Relaxed surfaces of Hf5C3N2 (R-3m)

Miller indices refer to the conventional cell with roughly a = 3.2 Å, c = 39.7 Å. A slab's termination, or an adsorbate's site, needn't be the most stable one. Unless it was free, the lattice is the bulk crystal's, which may come from another functional.

A (1 0 -1 10) slab with H added as an adsorbate (C24HHf40N16), relaxed in r2SCAN with the first 40 atoms held:
81
Lattice="6.5007 0 0 0 16.267 0 0 0 21.9487" pbc="T T F"
C 0 6.554 6.219
C 3.25 6.554 6.219
N 0 0.007 6.302
N 3.25 0.007 6.302
C 0 3.215 6.274
C 3.25 3.215 6.274
Hf 1.625 4.903 6.338
Hf 4.875 4.903 6.338
N 0 9.82 6.313
N 3.25 9.82 6.313
C 0 13.017 6.283
C 3.25 13.017 6.283
Hf 1.625 1.651 6.4
Hf 4.875 1.651 6.4
Hf 1.625 8.135 6.364
Hf 4.875 8.135 6.364
Hf 1.625 11.422 6.416
Hf 4.875 11.422 6.416
Hf 1.625 14.644 6.387
Hf 4.875 14.644 6.387
N 1.625 1.642 8.515
N 4.875 1.642 8.515
C 1.625 4.869 8.547
C 4.875 4.869 8.547
C 1.625 8.178 8.535
C 4.875 8.178 8.535
N 1.625 11.405 8.534
N 4.875 11.405 8.534
C 1.625 14.653 8.542
C 4.875 14.653 8.542
Hf 0 3.307 8.585
Hf 3.25 3.307 8.585
Hf 0 6.526 8.592
Hf 3.25 6.526 8.592
Hf 0 9.74 8.62
Hf 3.25 9.74 8.62
Hf 0 13.07 8.625
Hf 3.25 13.07 8.625
Hf 0 16.248 8.62
Hf 3.25 16.248 8.62
Hf 1.625 1.608 10.823
Hf 4.876 1.609 10.824
Hf 1.625 4.927 10.827
Hf 4.876 4.92 10.818
Hf 4.875 11.381 10.839
Hf 1.625 14.695 10.829
Hf 4.876 14.695 10.829
C 0 0.02 10.907
C 3.25 0.02 10.907
N 0 3.268 10.917
N 3.25 3.268 10.917
C 0.003 6.497 10.925
C 3.247 6.498 10.925
Hf 1.625 8.162 10.857
Hf 4.875 8.151 10.852
C 0.001 9.804 10.908
C 3.249 9.804 10.908
Hf 1.625 11.375 10.854
N 0.002 13.042 10.936
N 3.249 13.042 10.936
Hf 0.004 3.237 13.033
Hf 3.247 3.237 13.033
Hf 0.002 13.035 13.043
Hf 3.248 13.035 13.043
Hf 0 0.03 13.063
Hf 3.251 0.03 13.063
N 1.625 4.846 13.137
N 4.876 4.867 13.149
Hf 3.287 6.496 13.073
Hf 6.465 6.496 13.073
Hf 3.283 9.812 13.087
Hf 6.467 9.813 13.087
N 1.625 14.664 13.146
N 4.876 14.661 13.149
C 1.625 1.653 13.169
C 4.876 1.653 13.171
C 4.876 8.112 13.231
C 1.625 11.459 13.181
C 4.875 11.451 13.17
C 1.625 8.092 13.289
H 1.627 8.527 14.329

A (1 0 -1 10) slab with H added as an adsorbate (C24HHf40N16), relaxed in r2SCAN with the first 40 atoms held:
81
Lattice="6.5007 0 0 0 16.267 0 0 0 21.9487" pbc="T T F"
C 0 6.554 6.219
C 3.25 6.554 6.219
N 0 0.007 6.302
N 3.25 0.007 6.302
C 0 3.215 6.274
C 3.25 3.215 6.274
Hf 1.625 4.903 6.338
Hf 4.875 4.903 6.338
N 0 9.82 6.313
N 3.25 9.82 6.313
C 0 13.017 6.283
C 3.25 13.017 6.283
Hf 1.625 1.651 6.4
Hf 4.875 1.651 6.4
Hf 1.625 8.135 6.364
Hf 4.875 8.135 6.364
Hf 1.625 11.422 6.416
Hf 4.875 11.422 6.416
Hf 1.625 14.644 6.387
Hf 4.875 14.644 6.387
N 1.625 1.642 8.515
N 4.875 1.642 8.515
C 1.625 4.869 8.547
C 4.875 4.869 8.547
C 1.625 8.178 8.535
C 4.875 8.178 8.535
N 1.625 11.405 8.534
N 4.875 11.405 8.534
C 1.625 14.653 8.542
C 4.875 14.653 8.542
Hf 0 3.307 8.585
Hf 3.25 3.307 8.585
Hf 0 6.526 8.592
Hf 3.25 6.526 8.592
Hf 0 9.74 8.62
Hf 3.25 9.74 8.62
Hf 0 13.07 8.625
Hf 3.25 13.07 8.625
Hf 0 16.248 8.62
Hf 3.25 16.248 8.62
Hf 1.608 4.91 10.847
Hf 4.893 4.91 10.847
Hf 1.625 14.697 10.832
Hf 4.876 14.697 10.832
C 0 0.027 10.91
C 3.25 0.029 10.904
Hf 1.604 1.638 10.854
Hf 4.897 1.638 10.854
N 0 3.26 10.855
N 3.25 3.265 10.923
C 0 6.491 10.917
C 3.25 6.489 10.908
Hf 1.625 8.141 10.856
Hf 4.876 8.141 10.856
C 0 9.801 10.902
C 3.25 9.802 10.9
Hf 1.624 11.362 10.867
Hf 4.877 11.362 10.867
N 0 13.035 10.935
N 3.25 13.036 10.933
Hf 0 0.032 13.073
Hf 3.25 0.037 13.063
Hf 3.25 3.257 13.052
N 1.64 4.86 13.115
N 4.861 4.86 13.115
Hf 0 6.535 13.096
Hf 3.25 6.53 13.077
Hf 0 9.763 13.111
Hf 3.25 9.762 13.111
Hf 0 13.019 13.052
Hf 3.25 13.02 13.051
N 1.626 14.666 13.138
N 4.875 14.666 13.138
C 1.632 1.647 13.163
C 4.869 1.647 13.163
C 1.624 8.119 13.228
C 4.876 8.119 13.228
C 1.625 11.46 13.171
C 4.875 11.46 13.171
Hf 0 3.266 13.337
H 0 3.499 15.202
